Relaxed surfaces of MnGaRu2 (Fm-3m)

Miller indices refer to the conventional cell with roughly a = 6.0 Å. A slab's termination, or an adsorbate's site, needn't be the most stable one. Unless it was free, the lattice is the bulk crystal's, which may come from another functional.

A (110) slab (10 Ga, 10 Mn and 20 Ru atoms), relaxed in r2SCAN:
40
Lattice="7.2877 0 0 -2.4396 6.8838 0 0 0 22.8531" pbc="T T F"
Ga 1.212 1.721 7.081
Ga 3.636 5.163 7.081
Mn 3.644 0 7.183
Mn -1.22 3.442 7.183
Ru 6.11 0.837 7.305
Ru 3.602 2.605 7.305
Ru 1.247 4.279 7.305
Ru -1.262 6.046 7.305
Mn 0 0 9.321
Ru 2.413 0.863 9.307
Ga 4.856 1.721 9.331
Ru 0.011 2.579 9.307
Mn 2.424 3.442 9.321
Ru 4.837 4.305 9.307
Ga -0.008 5.163 9.331
Ru 2.435 6.02 9.307
Mn 3.644 0 11.427
Ru 6.067 0.862 11.427
Ga 1.212 1.721 11.427
Ru 3.644 2.579 11.427
Mn -1.22 3.442 11.427
Ru 1.204 4.304 11.427
Ga 3.636 5.163 11.427
Ru -1.219 6.021 11.427
Mn 0 0 13.532
Ru 2.413 0.863 13.546
Ga 4.856 1.721 13.522
Ru 0.011 2.579 13.546
Mn 2.424 3.442 13.532
Ru 4.837 4.305 13.546
Ga -0.008 5.163 13.522
Ru 2.435 6.02 13.546
Ru 6.11 0.837 15.548
Ru 3.602 2.605 15.548
Ru 1.247 4.279 15.548
Ru -1.262 6.046 15.548
Mn 3.644 0 15.67
Mn -1.22 3.442 15.67
Ga 1.212 1.721 15.772
Ga 3.636 5.163 15.772

A (100) slab (8 Ga, 8 Mn and 16 Ru atoms), relaxed in r2SCAN with the first 16 atoms held:
32
Lattice="4.2166 0 0 0 8.4196 0 0 0 24.8473" pbc="T T F"
Ru 0 2.101 10.19
Ru 2.108 4.207 10.189
Ru 0 6.311 10.19
Ru 2.108 8.417 10.189
Mn 0 0 11.679
Ga 2.108 2.105 11.679
Mn 0 4.21 11.679
Ga 2.108 6.315 11.679
Ru 2.108 0.003 13.169
Ru 0 2.109 13.168
Ru 2.108 4.213 13.169
Ru 0 6.318 13.168
Ga 0 0.007 14.658
Mn 2.108 2.112 14.658
Ga 0 4.217 14.658
Mn 2.108 6.321 14.658
Ru 0 2.102 7.358
Ru 2.108 4.206 7.36
Ru 0 6.312 7.358
Ru 2.108 8.416 7.36
Mn 2.108 2.097 8.689
Ga 0 4.206 8.712
Mn 2.108 6.306 8.689
Ga 0 8.416 8.712
Ru 2.108 0.017 16.17
Ru 0 2.109 16.163
Ru 2.108 4.227 16.17
Ru 0 6.319 16.163
Ga 2.108 2.122 17.516
Ga 2.108 6.331 17.516
Mn 0 0.011 17.644
Mn 0 4.221 17.644

A (331) slab (16 Ga, 16 Mn and 32 Ru atoms, net moment 3.3 μB), relaxed in r2SCAN with the first 22 atoms held:
64
Lattice="8.4331 0 0 2.1083 9.1774 0 0 0 25.3527" pbc="T T F"
Ga 2.108 5.321 10.968
Ga 6.325 5.321 10.968
Ru 4.217 3.872 11.31
Ru 8.433 3.872 11.31
Mn 2.108 2.422 11.651
Mn 6.325 2.422 11.651
Ru 4.217 0.971 11.992
Ru 8.433 0.971 11.992
Ga 4.217 8.699 12.334
Ga 8.433 8.699 12.334
Ru 2.108 7.25 12.676
Ru 6.325 7.25 12.676
Mn 4.217 5.8 13.018
Mn 8.433 5.8 13.018
Ru 2.108 4.349 13.359
Ru 6.325 4.349 13.359
Ga 4.217 2.9 13.701
Ga 8.433 2.9 13.701
Ru 2.108 1.45 14.043
Ru 6.325 1.45 14.043
Mn 0 0 14.384
Mn 4.217 0 14.384
Ru 8.433 2.889 7.485
Mn 2.207 1.396 7.563
Mn 6.219 1.395 7.562
Ru 8.43 0.058 7.965
Ga 4.144 7.698 8.099
Ga 8.503 7.698 8.11
Ru 6.323 9.05 8.08
Ru 2.112 6.343 8.644
Ru 6.319 6.408 8.64
Mn 4.234 4.827 8.861
Mn 8.416 4.957 8.912
Ru 2.01 3.42 9.187
Ru 6.415 3.408 9.184
Ga 4.21 2.047 9.5
Ga 8.433 1.866 9.712
Ru 2.153 0.468 9.957
Ru 6.276 0.471 9.96
Mn 2.112 8.234 10.274
Mn 6.318 8.209 10.358
Ru 4.208 6.777 10.606
Ru 8.44 6.807 10.637
Ru 8.424 7.742 14.723
Ru 4.226 7.766 14.744
Ga 2.109 6.301 15.014
Ga 6.325 6.274 15.071
Ru 4.196 4.845 15.384
Ru 8.454 4.847 15.393
Mn 6.322 3.413 15.652
Mn 2.112 3.304 15.847
Ru 4.299 1.869 16.121
Ru 8.352 1.884 16.111
Ga 6.346 0.386 16.574
Ga 2.092 0.597 16.554
Ru 2.164 8.22 16.693
Ru 6.278 8.271 16.678
Mn 4.272 6.749 17.12
Mn 8.374 6.768 17.127
Ru 2.107 5.377 17.325
Ru 6.329 5.179 17.383
Ga 4.051 3.867 17.768
Ga 8.598 3.867 17.774
Ru 6.323 2.619 17.892

A (111) slab (8 Ga, 8 Mn and 16 Ru atoms, net moment 0.9 μB), relaxed in r2SCAN with the first 14 atoms held:
32
Lattice="4.2166 0 0 0 7.3033 0 0 0 28.1581" pbc="T T F"
Ga 0 0 11.503
Ga 2.108 3.652 11.503
Ru 2.108 1.217 12.361
Ru 0 4.869 12.361
Mn 0 2.434 13.22
Mn 2.108 6.086 13.22
Ru 0 0 14.079
Ru 2.108 3.652 14.079
Ga 2.108 1.217 14.937
Ga 0 4.869 14.937
Ru 0 2.434 15.795
Ru 2.108 6.086 15.795
Mn 0 0 16.655
Mn 2.108 3.652 16.655
Ru 0 4.847 7.562
Ga 2.108 6.286 7.935
Ga 0 2.338 8.111
Ru 2.108 3.767 8.87
Ru 0 7.243 8.941
Mn 2.108 1.279 9.655
Mn 0 4.836 9.888
Ru 2.108 6.105 10.629
Ru 0 2.42 10.686
Ru 2.108 1.259 17.497
Ru 0 4.828 17.497
Ga 2.108 6.131 18.234
Ga 0 2.358 18.51
Ru 2.108 3.731 19.154
Ru 0 7.145 19.395
Mn 2.108 1.354 20.092
Mn 0 4.618 20.216
Ru 2.108 6.127 20.668
